Relaxed point defects in MgZnAl2Ga2Te2Se6 (C2)

Each is one defect in a periodic cell, named by the atoms that it adds and removes. Nearby atoms may have rearranged, and its site needn't be the most stable one. Unless it was free, the lattice is the bulk crystal's, which may come from another functional.

Zn in place of one Te atom (Al8Ga8Mg4Se24Te7Zn5, charge +4), loosely relaxed in r2SCAN+rVV10:
56
Lattice="8.089 0 8.0454 8.2416 0 -8.118 0.0763 11.0412 -8.0817" pbc="T T T"
Se 8.3 9.551 -14.038
Ga 10.385 8.761 -10.79
Se 8.215 9.557 -10.357
Se 8.325 4.106 -10.197
Se 4.276 9.704 -10.172
Se 12.464 9.692 -10.222
Te 6.382 7.134 -8.333
Mg 8.256 11.029 -8.269
Al 7.803 5.047 -8.1
Se 12.333 9.799 -6.154
Ga 14.356 8.275 -6.057
Se 4.138 9.703 -6.133
Ga 10.21 2.735 -6.011
Se 4.203 4.093 -5.954
Se 8.208 4.145 -5.999
Ga 6.099 8.298 -6.035
Se 8.192 9.703 -6.037
Se 12.254 4.016 -5.889
Zn 10.316 8.66 -5.641
Se 6.222 1.498 -4.24
Al 8.147 0.064 -4.15
Al 12.358 5.539 -4.103
Al 4.152 5.595 -4.113
Zn 16.281 5.652 -4.13
Se 2.12 6.932 -4.119
Zn 4.117 0.249 -3.971
Se 10.155 1.406 -4.019
Zn 8.045 5.648 -4.05
Se 10.292 6.91 -4.043
Se 14.225 7.03 -4.019
Se 6.066 7.072 -3.992
Ga 14.317 2.803 -2.266
Ga 6.18 2.874 -2.265
Se 4.043 4.037 -2.322
Se 12.243 4.061 -2.266
Se 8.149 9.578 -2.325
Se 8.235 4.189 -2.109
Ga 10.278 8.481 -2.084
Te 10.228 1.74 -0.261
Al 12.172 0.086 -0.182
Te 2.048 1.595 -0.197
Te 6.056 7.107 -0.229
Al 4.092 0.015 -0.067
Mg 12.229 5.394 -0.102
Al 8.164 5.531 -0.074
Mg 8.157 10.82 -0.086
Te 14.255 1.585 0.024
Mg 4.553 4.854 -0.021
Te 6.067 1.698 0.056
Te 10.162 7.181 0.131
Se 8.09 4.221 1.975
Ga 10.16 2.936 2.052
Se 6.153 1.495 3.839
Zn 4.072 0.153 3.927
Al 8.142 0.154 4.015
Se 10.099 1.527 4.026

Zn in place of one Te atom (Al8Ga8Mg4Se24Te7Zn5, charge -2), relaxed in r2SCAN+rVV10:
56
Lattice="8.089 0 8.0454 8.2416 0 -8.118 0.0763 11.0412 -8.0817" pbc="T T T"
Se 8.267 9.593 -14.056
Zn 8.35 5.76 -12.068
Se 8.193 9.619 -10.392
Se 4.21 9.725 -10.174
Se 12.471 9.873 -10.221
Se 8.308 4.337 -10.058
Ga 10.393 8.473 -9.782
Te 6.124 7.125 -8.259
Mg 8.228 10.81 -8.192
Mg 12.292 5.369 -7.961
Al 8.384 5.758 -7.945
Zn 10.43 7.02 -7.91
Se 12.213 9.706 -6.203
Ga 14.261 8.361 -6.1
Se 4.084 9.789 -6.062
Ga 10.156 2.903 -5.979
Se 8.099 4.17 -6.022
Ga 6.076 8.377 -6.022
Se 8.239 9.527 -5.973
Se 12.367 3.904 -5.856
Se 4.105 4.097 -5.794
Se 6.18 1.492 -4.178
Se 10.316 6.972 -4.21
Al 8.142 0.064 -4.109
Zn 12.311 0.255 -4.111
Al 12.282 5.549 -4.132
Zn 8.174 5.646 -4.071
Se 14.211 7.002 -4.094
Se 10.113 1.473 -4.042
Al 4.043 5.659 -3.959
Se 6.061 7.018 -4.013
Se 2.164 7.115 -3.891
Se 12.269 4.061 -2.258
Se 8.182 9.554 -2.266
Ga 6.154 2.893 -2.19
Ga 14.441 2.94 -2.215
Ga 10.293 8.343 -2.195
Se 4.089 4.13 -2.126
Se 8.222 4.206 -2.051
Te 2.037 1.638 -0.157
Te 10.202 1.64 -0.161
Te 6.154 7.11 -0.237
Al 12.284 0.068 -0.115
Mg 8.128 10.878 -0.083
Al 4.061 0.014 -0.047
Mg 12.268 5.259 -0.01
Al 8.178 5.553 -0.02
Te 6.102 1.608 0.078
Te 14.282 1.705 0.084
Te 10.24 7.11 0.1
Ga 10.099 2.898 2.114
Se 8.101 4.279 2.053
Zn 12.188 0.121 3.917
Se 6.243 1.509 3.915
Al 8.137 0.018 3.957
Se 10.077 1.456 4.059

Zn in place of one Te atom (Al8Ga8Mg4Se24Te7Zn5, charge -4), loosely relaxed in r2SCAN+rVV10:
56
Lattice="8.089 0 8.0454 8.2416 0 -8.118 0.0763 11.0412 -8.0817" pbc="T T T"
Se 8.256 9.62 -14.09
Zn 8.417 5.677 -12.131
Se 8.242 9.534 -10.434
Se 12.436 9.753 -10.166
Se 8.265 4.285 -10.148
Se 4.217 9.734 -10.136
Ga 10.283 7.635 -9.471
Te 6.281 7.043 -8.259
Mg 8.252 10.721 -8.276
Mg 11.755 5.682 -8.095
Al 8.873 5.939 -8.085
Zn 10.335 7.695 -6.99
Se 8.191 4.241 -6.098
Ga 6.102 8.309 -6.059
Ga 14.283 8.347 -6.093
Se 4.128 9.75 -6.064
Se 12.29 9.787 -6.146
Ga 10.181 2.925 -5.966
Se 12.319 4.078 -6.006
Se 8.226 9.58 -5.957
Se 4.129 4.04 -5.868
Se 6.213 1.515 -4.196
Al 12.299 5.587 -4.168
Al 8.151 0.025 -4.064
Zn 4.144 0.173 -4.07
Se 10.143 1.44 -4.064
Zn 8.164 5.621 -4.108
Se 10.315 7.002 -4.107
Se 14.249 6.997 -4.085
Se 2.158 7.067 -4.126
Zn 12.311 0.129 -4.002
Al 4.003 5.63 -4.047
Se 6.056 6.988 -4.022
Ga 14.41 2.946 -2.306
Se 12.224 4.082 -2.315
Ga 6.111 2.928 -2.198
Se 8.173 9.585 -2.246
Se 4.069 4.199 -2.138
Se 8.203 4.226 -2.06
Ga 10.288 8.384 -2.125
Al 12.309 0.038 -0.18
Te 2.063 1.634 -0.151
Te 10.199 1.584 -0.186
Te 6.034 7.045 -0.202
Mg 12.327 5.293 -0.055
Mg 8.102 10.944 -0.085
Al 4.094 0.024 -0.007
Te 14.262 1.756 0.042
Al 8.126 5.561 -0.035
Te 6.149 1.591 0.066
Te 10.235 7.087 0.117
Se 8.087 4.209 1.982
Ga 10.106 2.869 2.063
Se 6.173 1.476 3.855
Al 8.1 0.058 3.969
Se 10.074 1.465 4.056

Zn in place of one Te atom (Al8Ga8Mg4Se24Te7Zn5, charge +1, atomic moments summing to 0.5 μB), relaxed in r2SCAN+rVV10:
56
Lattice="8.089 0 8.0454 8.2416 0 -8.118 0.0763 11.0412 -8.0817" pbc="T T T"
Se 8.268 9.538 -14.018
Zn 8.313 5.729 -12.077
Se 8.214 9.594 -10.277
Se 4.249 9.653 -10.174
Se 8.392 4.186 -10.134
Se 12.44 9.758 -10.125
Ga 10.361 8.487 -9.791
Te 6.455 7.068 -8.277
Mg 11.871 5.481 -8.173
Mg 8.187 11.021 -8.206
Al 4.16 10.991 -8.128
Al 8.51 5.453 -8.023
Zn 10.245 8.082 -7.168
Se 12.194 9.691 -6.182
Se 12.262 4.101 -6.054
Se 8.299 9.588 -6.059
Se 4.142 9.656 -6.097
Ga 10.223 2.78 -5.981
Se 8.185 4.116 -6.047
Ga 6.164 8.319 -6.038
Ga 14.275 8.32 -6.049
Se 4.146 4.177 -5.874
Se 10.307 6.976 -4.315
Al 12.307 5.553 -4.172
Al 8.195 0.022 -4.078
Zn 12.322 0.091 -4.117
Se 6.213 1.454 -4.145
Zn 8.162 5.614 -4.084
Zn 4.093 0.143 -4.03
Se 10.191 1.399 -4.014
Al 4.092 5.67 -4.008
Se 6.114 7.028 -4.006
Se 14.22 7.005 -4.037
Se 2.152 7.094 -3.748
Se 12.293 4.055 -2.319
Ga 10.267 8.385 -2.27
Se 8.162 9.56 -2.33
Ga 6.107 2.879 -2.154
Ga 14.418 2.862 -2.205
Se 4.017 4.115 -2.212
Se 8.181 4.161 -2.079
Te 2.042 1.539 -0.154
Te 10.243 1.703 -0.189
Te 5.971 7.064 -0.184
Al 12.272 0.096 -0.095
Mg 12.336 5.349 -0.105
Al 8.071 5.49 -0.051
Mg 8.121 10.802 -0.077
Te 10.153 7.082 -0.009
Te 6.019 1.675 0.144
Te 14.304 1.668 0.112
Ga 10.151 2.949 2.088
Se 8.107 4.272 2.054
Se 6.199 1.454 3.914
Al 8.191 0.075 3.958
Se 10.114 1.503 4.048

Zn in place of one Te atom (Al8Ga8Mg4Se24Te7Zn5, charge +3, atomic moments summing to 0.5 μB), loosely relaxed in r2SCAN+rVV10:
56
Lattice="8.089 0 8.0454 8.2416 0 -8.118 0.0763 11.0412 -8.0817" pbc="T T T"
Se 8.255 9.587 -14.053
Zn 8.198 5.65 -12.169
Ga 10.461 9.02 -11.147
Se 8.216 9.515 -10.339
Se 8.296 4.096 -10.224
Se 4.267 9.705 -10.153
Se 12.552 9.762 -10.098
Te 6.443 7.011 -8.34
Mg 8.275 10.997 -8.297
Al 7.515 4.671 -8.039
Ga 6.089 8.219 -6.072
Ga 14.346 8.263 -6.062
Se 4.174 9.688 -6.131
Se 12.348 9.82 -6.13
Se 4.176 4.096 -5.957
Se 8.172 9.689 -6.045
Ga 10.244 2.711 -5.949
Se 12.274 4.022 -5.864
Se 8.311 4.165 -5.908
Zn 10.307 8.709 -5.656
Se 6.225 1.49 -4.282
Al 8.139 0.033 -4.089
Al 4.11 5.598 -4.112
Al 12.344 5.585 -4.113
Se 2.093 6.862 -4.067
Se 10.278 6.957 -4.057
Zn 4.124 0.253 -3.956
Se 10.172 1.37 -3.976
Zn 8.031 5.675 -4.01
Se 14.228 7.048 -4.006
Se 6.038 7.072 -3.976
Ga 14.318 2.832 -2.399
Ga 6.194 2.848 -2.3
Se 4.07 4.012 -2.338
Se 12.229 4.084 -2.299
Se 8.134 9.613 -2.305
Se 8.229 4.198 -2.089
Ga 10.259 8.501 -2.076
Te 10.231 1.742 -0.25
Te 2.074 1.611 -0.17
Te 6.017 7.085 -0.242
Al 12.242 0.161 -0.134
Mg 12.223 5.411 -0.113
Al 8.142 5.545 -0.061
Mg 8.135 10.901 -0.08
Al 4.116 0.013 -0.048
Te 6.096 1.702 0.046
Te 14.314 1.785 -0.009
Mg 4.593 4.768 -0.018
Te 10.152 7.189 0.137
Se 8.076 4.216 1.967
Ga 10.144 2.929 2.062
Se 6.138 1.471 3.754
Zn 4.094 0.088 4.006
Al 8.132 0.155 3.999
Se 10.093 1.521 4.043

Zn in place of one Te atom (Al8Ga8Mg4Se24Te7Zn5, charge -1, atomic moments summing to 0.4 μB), relaxed in r2SCAN+rVV10:
56
Lattice="8.089 0 8.0454 8.2416 0 -8.118 0.0763 11.0412 -8.0817" pbc="T T T"
Se 8.265 9.593 -14.032
Zn 8.345 5.756 -12.068
Se 8.238 9.639 -10.363
Se 4.226 9.703 -10.158
Se 12.496 9.866 -10.215
Se 8.327 4.263 -10.079
Ga 10.441 8.519 -9.933
Te 6.26 7.085 -8.239
Mg 8.228 10.867 -8.171
Mg 12.171 5.335 -8.051
Zn 10.241 7.088 -8.075
Al 8.399 5.539 -7.927
Se 12.209 9.7 -6.18
Se 4.112 9.752 -6.071
Se 8.106 4.119 -5.97
Ga 6.125 8.372 -6.014
Ga 14.259 8.372 -6.047
Se 8.262 9.558 -5.97
Ga 10.18 2.867 -5.945
Se 12.322 4.004 -5.888
Se 4.125 4.115 -5.846
Se 6.182 1.491 -4.153
Se 10.309 6.981 -4.197
Zn 4.096 0.117 -4.101
Al 8.155 0.077 -4.097
Zn 12.323 0.229 -4.131
Al 12.287 5.579 -4.098
Se 10.145 1.458 -4.008
Al 4.068 5.663 -4.012
Zn 8.173 5.663 -4.047
Se 6.075 7.032 -3.996
Se 14.229 7.015 -4.043
Se 2.171 7.116 -3.953
Se 12.274 4.071 -2.252
Se 8.168 9.579 -2.274
Ga 6.147 2.891 -2.171
Ga 14.417 2.908 -2.204
Se 4.061 4.11 -2.193
Ga 10.273 8.377 -2.201
Se 8.208 4.2 -2.04
Te 10.219 1.656 -0.165
Te 6.075 7.094 -0.178
Al 12.278 0.064 -0.092
Te 2.051 1.623 -0.13
Mg 8.134 10.868 -0.07
Al 4.078 0 -0.039
Mg 12.267 5.338 -0.036
Al 8.132 5.537 -0.008
Te 6.088 1.634 0.101
Te 14.284 1.686 0.091
Te 10.18 7.134 0.085
Ga 10.119 2.906 2.112
Se 8.106 4.271 2.066
Se 6.228 1.521 3.907
Al 8.151 0.054 3.96
Se 10.096 1.478 4.072

Zn in place of one Te atom (Al8Ga8Mg4Se24Te7Zn5, charge -3, atomic moments summing to 0.4 μB), loosely relaxed in r2SCAN+rVV10:
56
Lattice="8.089 0 8.0454 8.2416 0 -8.118 0.0763 11.0412 -8.0817" pbc="T T T"
Se 8.256 9.615 -14.065
Se 8.218 9.556 -10.39
Se 8.284 4.248 -10.17
Se 4.24 9.705 -10.134
Se 12.361 9.681 -10.149
Ga 10.22 7.818 -9.62
Mg 8.223 10.804 -8.25
Te 6.457 7.04 -8.24
Mg 4.295 5.377 -8.121
Mg 11.715 5.67 -8.124
Al 8.929 5.768 -8.06
Zn 10.232 7.746 -6.998
Se 8.197 4.21 -6.091
Ga 14.273 8.361 -6.064
Se 4.144 9.698 -6.085
Se 12.26 9.766 -6.134
Se 12.299 4.129 -6.023
Ga 6.161 8.326 -6.047
Se 8.253 9.629 -5.952
Ga 10.204 2.904 -5.946
Se 4.153 4.075 -5.906
Se 6.213 1.519 -4.164
Al 12.297 5.592 -4.151
Al 8.16 0.036 -4.06
Zn 4.136 0.16 -4.055
Se 10.17 1.412 -4.051
Al 4.027 5.63 -4.074
Zn 8.169 5.62 -4.111
Se 10.309 7.006 -4.107
Se 14.253 6.992 -4.078
Se 2.159 7.059 -4.128
Zn 12.306 0.055 -4.016
Zn 0.158 5.666 -4.034
Se 6.072 6.993 -4.031
Ga 14.39 2.945 -2.3
Se 12.223 4.101 -2.293
Se 8.167 9.595 -2.253
Ga 6.111 2.941 -2.181
Se 4.052 4.196 -2.164
Se 8.211 4.204 -2.071
Ga 10.28 8.4 -2.132
Al 12.286 0.005 -0.168
Te 10.216 1.594 -0.192
Te 6.003 7.05 -0.168
Te 2.07 1.621 -0.128
Mg 8.111 10.928 -0.072
Al 4.092 -0.001 -0.013
Te 14.245 1.71 0.022
Al 8.106 5.533 -0.047
Te 6.106 1.623 0.079
Te 10.2 7.092 0.096
Ga 10.134 2.889 2.049
Se 8.088 4.201 1.979
Se 6.145 1.451 3.882
Al 8.12 0.094 3.99
Se 10.095 1.492 4.051

Zn in place of one Ga atom (Al8Ga7Mg4Se24Te8Zn5, charge -1), relaxed in r2SCAN+rVV10:
56
Lattice="8.089 0 8.0454 8.2416 0 -8.118 0.0763 11.0412 -8.0817" pbc="T T T"
Se 8.314 9.603 -13.99
Zn 8.259 5.693 -12.159
Se 8.243 9.582 -10.316
Se 8.304 4.23 -10.152
Ga 10.357 8.403 -10.249
Se 4.236 9.721 -10.151
Se 12.398 9.726 -10.181
Te 6.216 7.18 -8.26
Al 8.218 5.532 -8.086
Mg 8.242 10.866 -8.12
Te 10.258 7.14 -7.987
Se 8.138 4.231 -6.095
Se 12.258 9.744 -6.107
Se 4.093 9.766 -6.071
Zn 10.214 2.908 -5.98
Ga 6.113 8.424 -5.984
Ga 14.302 8.411 -6.018
Se 4.165 4.074 -5.886
Se 12.369 4.076 -5.915
Se 8.239 9.601 -5.906
Al 8.238 0.089 -4.06
Zn 4.117 0.164 -4.055
Zn 12.224 0.199 -4.091
Se 6.243 1.481 -4.126
Al 4.12 5.61 -4.055
Al 12.304 5.591 -4.129
Zn 8.178 5.683 -4.138
Se 2.15 7.011 -4.114
Se 10.325 7.001 -4.148
Se 10.147 1.492 -3.989
Se 6.066 7.041 -4.001
Se 14.248 7.043 -4.029
Se 12.266 4.099 -2.252
Ga 6.2 2.885 -2.159
Ga 14.363 2.891 -2.192
Se 4.097 4.094 -2.216
Ga 10.281 8.405 -2.189
Se 8.167 9.592 -2.24
Se 8.228 4.23 -2.092
Te 2.067 1.643 -0.162
Te 10.23 1.636 -0.198
Te 6.136 7.155 -0.173
Al 12.253 0.011 -0.069
Al 8.159 5.537 -0.05
Al 4.043 0.036 -0.043
Mg 4.083 5.321 0.03
Mg 12.263 5.356 -0.044
Mg 8.218 10.885 -0.036
Te 6.099 1.622 0.108
Te 14.275 1.618 0.074
Te 10.184 7.151 0.093
Se 8.102 4.222 1.992
Ga 10.139 2.886 2.076
Al 8.12 0.086 4.014
Se 6.156 1.487 3.958
Se 10.084 1.502 4.056

Ga in place of one Se atom (Al8Ga9Mg4Se23Te8Zn4, charge +1), loosely relaxed in r2SCAN+rVV10:
56
Lattice="8.089 0 8.0454 8.2416 0 -8.118 0.0763 11.0412 -8.0817" pbc="T T T"
Se 7.903 9.359 -13.811
Ga 6.997 7.31 -11.059
Se 8.299 9.601 -10.251
Ga 10.464 8.387 -10.225
Se 4.242 9.7 -10.188
Se 12.434 9.766 -10.153
Se 8.47 4.08 -10.102
Te 6.216 7.019 -8.262
Al 8.296 5.425 -8.093
Al 4.168 11.025 -8.133
Mg 8.252 11.006 -8.077
Te 10.248 7.119 -7.986
Mg 16.226 10.653 -7.998
Se 4.137 9.71 -6.095
Se 12.049 9.823 -6.122
Ga 10.235 2.859 -5.98
Se 4.151 4.095 -5.964
Se 12.317 4.134 -6.006
Se 8.181 4.163 -6.046
Ga 6.196 8.473 -6.007
Se 8.292 9.632 -5.946
Ga 13.744 8.038 -5.688
Al 12.346 5.956 -4.408
Se 6.224 1.488 -4.159
Se 2.317 7.104 -4.157
Se 10.238 7.095 -4.189
Al 8.131 0.022 -4.109
Zn 12.283 0.148 -4.112
Zn 4.08 0.197 -4.087
Al 4.22 5.611 -4.121
Zn 8.225 5.672 -4.077
Se 6.153 7.037 -4.055
Se 10.135 1.422 -4.021
Zn 0.456 5.573 -3.923
Se 12.523 4.409 -2.518
Ga 14.421 2.893 -2.281
Se 4.07 4.046 -2.329
Ga 6.192 2.888 -2.194
Ga 10.235 8.436 -2.192
Se 8.137 9.628 -2.233
Se 8.19 4.266 -2.037
Te 10.241 1.777 -0.274
Mg 12.104 5.281 -0.167
Al 12.216 0.078 -0.054
Mg 4.058 5.292 -0.139
Te 6.037 7.172 -0.057
Te 1.952 1.432 -0.044
Te 14.257 1.673 0.025
Al 8.086 5.597 0.008
Te 6.051 1.675 0.099
Te 10.145 7.187 0.088
Ga 10.12 2.902 2.08
Se 8.081 4.287 2.086
Se 6.145 1.495 3.875
Al 8.112 0.1 4.004
Se 10.056 1.533 4.069

Ga in place of one Se atom (Al8Ga9Mg4Se23Te8Zn4, charge +3), loosely relaxed in r2SCAN+rVV10:
56
Lattice="8.089 0 8.0454 8.2416 0 -8.118 0.0763 11.0412 -8.0817" pbc="T T T"
Se 8.335 9.601 -13.891
Ga 6.178 8.269 -10.98
Ga 10.415 8.331 -10.267
Se 8.265 9.667 -10.314
Se 8.328 4.132 -10.156
Se 12.415 9.677 -10.208
Se 4.197 9.783 -10.224
Te 6.198 7.098 -8.387
Al 8.289 5.491 -8.174
Al 12.35 11.003 -8.164
Mg 8.236 10.95 -8.06
Te 10.237 7.16 -7.986
Ga 10.162 2.781 -6.096
Se 8.162 4.196 -6.137
Se 4.089 9.727 -6.101
Se 12.222 9.766 -6.058
Se 12.305 3.972 -5.951
Ga 6.153 8.499 -6.045
Se 8.295 9.571 -5.951
Se 4.197 4.037 -5.916
Ga 14.276 8.502 -5.641
Zn 4.101 0.31 -4.164
Se 6.245 1.562 -4.156
Se 10.279 7.038 -4.231
Se 2.248 7.057 -4.199
Zn 12.282 0.144 -4.102
Al 8.214 0.194 -4.104
Al 11.709 5.201 -4.082
Al 4.195 5.595 -4.105
Zn 8.145 5.668 -4.129
Se 6.111 7.044 -4.112
Se 10.193 1.535 -4.026
Zn 0.676 5.283 -4.038
Se 8.135 9.552 -2.276
Ga 14.402 2.752 -2.237
Ga 6.196 2.928 -2.168
Se 12.314 4.049 -2.196
Se 4.096 4.128 -2.232
Ga 10.212 8.356 -2.192
Se 8.212 4.292 -2.062
Te 10.271 1.607 -0.285
Te 2.029 1.524 -0.23
Al 4.129 0.046 0.005
Mg 12.147 5.336 -0.026
Mg 4.063 5.35 -0.004
Al 8.155 5.574 0.004
Mg 8.122 10.742 -0.021
Te 14.289 1.585 0.07
Te 6.101 1.692 0.112
Te 10.173 7.209 0.109
Te 6.11 7.16 0.215
Ga 10.179 2.822 2.002
Se 8.123 4.153 1.992
Se 6.16 1.457 3.878
Al 8.131 0.057 3.981
Se 10.059 1.532 4.039

Ga in place of one Se atom (Al8Ga9Mg4Se23Te8Zn4, charge -1), relaxed in r2SCAN+rVV10:
56
Lattice="8.089 0 8.0454 8.2416 0 -8.118 0.0763 11.0412 -8.0817" pbc="T T T"
Se 8.422 9.748 -14.061
Zn 8.355 5.791 -12.053
Se 8.261 9.571 -10.388
Ga 10.39 8.385 -10.273
Se 4.201 9.707 -10.192
Se 12.407 9.743 -10.18
Se 8.382 4.118 -10.117
Te 6.216 7.076 -8.323
Mg 8.23 10.828 -8.161
Al 8.268 5.469 -8.133
Al 4.162 11.028 -8.138
Te 10.25 7.144 -7.988
Se 12.24 9.822 -6.165
Se 8.178 4.206 -6.066
Se 4.101 9.721 -6.096
Ga 10.235 2.888 -5.996
Ga 6.132 8.38 -6.041
Se 8.233 9.584 -5.938
Se 4.16 4.04 -5.847
Se 12.299 4.103 -5.847
Ga 14.353 8.591 -5.738
Al 8.248 0.123 -4.105
Zn 4.085 0.174 -4.116
Zn 12.285 0.158 -4.11
Se 6.242 1.493 -4.107
Ga 14.339 6.864 -4.091
Se 2.262 7.022 -4.134
Se 10.225 7.004 -4.147
Se 10.195 1.53 -3.993
Al 4.166 5.596 -4.029
Zn 8.172 5.678 -4.048
Se 6.101 7.023 -4.03
Al 12.215 5.635 -3.947
Ga 14.358 2.922 -2.194
Se 12.178 3.98 -2.19
Se 4.124 4.121 -2.158
Ga 10.228 8.389 -2.184
Se 8.135 9.616 -2.243
Ga 6.197 2.871 -2.124
Se 8.204 4.231 -2.034
Te 10.171 1.632 -0.197
Te 2.11 1.654 -0.172
Al 12.227 0.065 -0.09
Mg 8.164 10.962 -0.087
Mg 12.22 5.286 -0.021
Al 8.135 5.559 0.014
Te 6.156 7.208 0.018
Te 6.103 1.606 0.144
Te 14.251 1.668 0.073
Mg 4.135 5.389 0.078
Te 10.191 7.146 0.099
Se 8.132 4.248 2.049
Ga 10.107 2.881 2.076
Se 6.148 1.503 3.944
Al 8.097 0.078 3.985
Se 10.058 1.494 4.059

Ga in place of one Se atom (Al8Ga9Mg4Se23Te8Zn4, charge -3), loosely relaxed in r2SCAN+rVV10:
56
Lattice="8.089 0 8.0454 8.2416 0 -8.118 0.0763 11.0412 -8.0817" pbc="T T T"
Se 8.289 9.577 -13.984
Zn 8.317 5.678 -12.127
Ga 10.364 8.436 -10.268
Se 8.265 9.645 -10.315
Se 8.394 4.171 -10.173
Se 12.398 9.756 -10.18
Se 4.211 9.756 -10.137
Te 6.225 7.111 -8.301
Al 8.28 5.517 -8.18
Mg 8.145 10.918 -8.096
Te 10.296 7.145 -8.019
Se 8.176 4.269 -6.155
Se 4.06 9.712 -6.077
Se 12.229 9.724 -6.122
Ga 10.163 2.914 -6.031
Ga 6.077 8.338 -5.984
Ga 14.255 8.33 -6.023
Se 4.094 4.11 -5.919
Se 12.277 4.117 -5.931
Se 8.194 9.573 -5.931
Se 10.398 7.142 -4.216
Zn 4.118 0.148 -4.092
Al 8.116 0.101 -4.115
Zn 12.256 0.152 -4.14
Se 6.177 1.457 -4.144
Se 10.132 1.476 -4.07
Al 12.255 5.643 -4.077
Se 2.174 7.034 -4.113
Al 4.13 5.585 -4.014
Se 6.12 6.942 -4.037
Se 14.271 6.972 -3.973
Zn 8.318 5.525 -3.866
Se 4.114 4.022 -2.251
Se 12.144 4.065 -2.268
Se 8.166 9.619 -2.251
Ga 14.336 2.945 -2.203
Ga 6.571 3.112 -2.195
Ga 10.288 8.393 -2.169
Ga 8.838 4.001 -2.106
Te 2.025 1.592 -0.155
Te 10.165 1.652 -0.235
Al 8.288 5.375 -0.165
Mg 4.143 5.317 -0.088
Mg 12.148 5.403 -0.081
Te 6.244 7.055 -0.148
Al 4.087 0.017 -0.009
Al 12.181 0.018 -0.038
Mg 8.098 10.858 -0.017
Te 6.03 1.64 0.111
Te 14.205 1.643 0.068
Te 10.17 7.269 0.152
Ga 10.081 2.896 2.076
Se 8.104 4.259 2.057
Se 6.129 1.499 3.944
Al 8.081 0.073 3.975
Se 10.056 1.46 4.027

Ga in place of one Se atom (Al8Ga9Mg4Se23Te8Zn4, charge +2, atomic moments summing to 0.5 μB), relaxed in r2SCAN+rVV10:
56
Lattice="8.089 0 8.0454 8.2416 0 -8.118 0.0763 11.0412 -8.0817" pbc="T T T"
Se 8.423 9.671 -13.993
Ga 5.731 7.808 -11.279
Se 8.174 9.519 -10.418
Ga 10.358 8.348 -10.287
Se 4.169 9.724 -10.267
Se 8.27 4.157 -10.154
Se 12.388 9.674 -10.221
Te 6.197 7.07 -8.332
Mg 8.234 10.801 -8.164
Al 12.338 11.035 -8.206
Al 8.287 5.495 -8.139
Te 10.249 7.156 -8.001
Se 8.212 4.183 -6.107
Se 4.094 9.707 -6.101
Se 12.233 9.791 -6.124
Ga 10.294 2.902 -5.97
Ga 6.146 8.44 -6.015
Se 4.16 4.004 -5.878
Se 8.265 9.572 -5.938
Se 12.395 4.158 -5.821
Ga 14.351 8.602 -5.78
Zn 4.093 0.278 -4.177
Se 2.265 7.028 -4.199
Se 10.248 7.057 -4.2
Al 8.229 0.149 -4.103
Zn 12.278 0.141 -4.112
Se 6.249 1.53 -4.146
Al 4.203 5.569 -4.069
Zn 8.186 5.645 -4.101
Se 6.123 7.011 -4.064
Se 10.205 1.527 -3.98
Zn 0.663 5.283 -4.041
Al 12.119 5.602 -3.917
Ga 14.306 2.818 -2.233
Ga 6.205 2.898 -2.154
Se 12.182 4.004 -2.188
Se 4.114 4.117 -2.187
Ga 10.149 8.382 -2.2
Se 8.096 9.621 -2.238
Se 8.224 4.254 -2.047
Te 10.215 1.581 -0.27
Te 2.144 1.643 -0.149
Mg 8.192 10.921 -0.052
Al 4.155 0.007 -0.013
Mg 12.182 5.287 -0.006
Mg 4.101 5.363 0.046
Al 8.164 5.575 -0.009
Te 6.149 1.623 0.112
Te 14.262 1.629 0.062
Te 6.138 7.189 0.116
Te 10.193 7.181 0.092
Ga 10.136 2.797 2.023
Se 8.097 4.158 1.988
Se 6.133 1.482 3.89
Al 8.096 0.073 3.98
Se 10.047 1.513 4.062

Ga in place of one Te atom (Al8Ga9Mg4Se24Te7Zn4, charge +1), loosely relaxed in r2SCAN+rVV10:
56
Lattice="8.089 0 8.0454 8.2416 0 -8.118 0.0763 11.0412 -8.0817" pbc="T T T"
Se 8.291 9.557 -14.045
Zn 8.325 5.766 -12.038
Se 8.18 9.669 -10.341
Se 12.466 9.832 -10.152
Se 4.249 9.696 -10.149
Se 8.409 4.261 -10.036
Ga 10.371 8.645 -9.934
Te 6.299 7.093 -8.301
Mg 8.203 11.017 -8.211
Al 4.154 11.038 -8.119
Al 8.279 5.432 -7.863
Ga 9.744 7.548 -7.767
Se 12.18 9.679 -6.175
Ga 6.117 8.356 -6.052
Se 8.311 9.5 -6.122
Se 4.121 9.729 -6.077
Ga 10.158 2.791 -5.965
Ga 14.26 8.396 -6.033
Se 8.095 4.077 -5.917
Se 12.225 4.061 -5.909
Se 4.137 4.164 -5.853
Se 6.194 1.468 -4.179
Se 10.32 6.972 -4.195
Zn 4.107 0.103 -4.091
Al 8.179 0.068 -4.135
Zn 12.352 0.181 -4.118
Al 12.303 5.592 -4.084
Se 10.174 1.428 -4.001
Al 4.093 5.7 -4.021
Zn 8.187 5.665 -4.019
Se 14.232 7.029 -4.047
Se 6.099 7.058 -4.02
Se 2.159 7.121 -3.802
Se 12.325 4.028 -2.291
Se 4.025 4.057 -2.279
Se 8.183 9.548 -2.328
Ga 6.155 2.874 -2.209
Ga 14.475 2.879 -2.194
Ga 10.295 8.376 -2.201
Se 8.204 4.19 -2.035
Te 2.038 1.593 -0.155
Te 10.247 1.71 -0.168
Te 6.055 7.132 -0.191
Al 12.272 0.088 -0.051
Mg 12.261 5.296 -0.086
Mg 8.136 10.824 -0.101
Mg 4.277 5.087 -0.021
Al 8.127 5.522 -0.003
Te 6.037 1.708 0.111
Te 14.31 1.663 0.095
Te 10.182 7.115 0.076
Ga 10.136 2.944 2.115
Se 8.104 4.292 2.097
Al 8.221 0.02 3.925
Se 6.266 1.467 3.912
Se 10.117 1.47 4.048
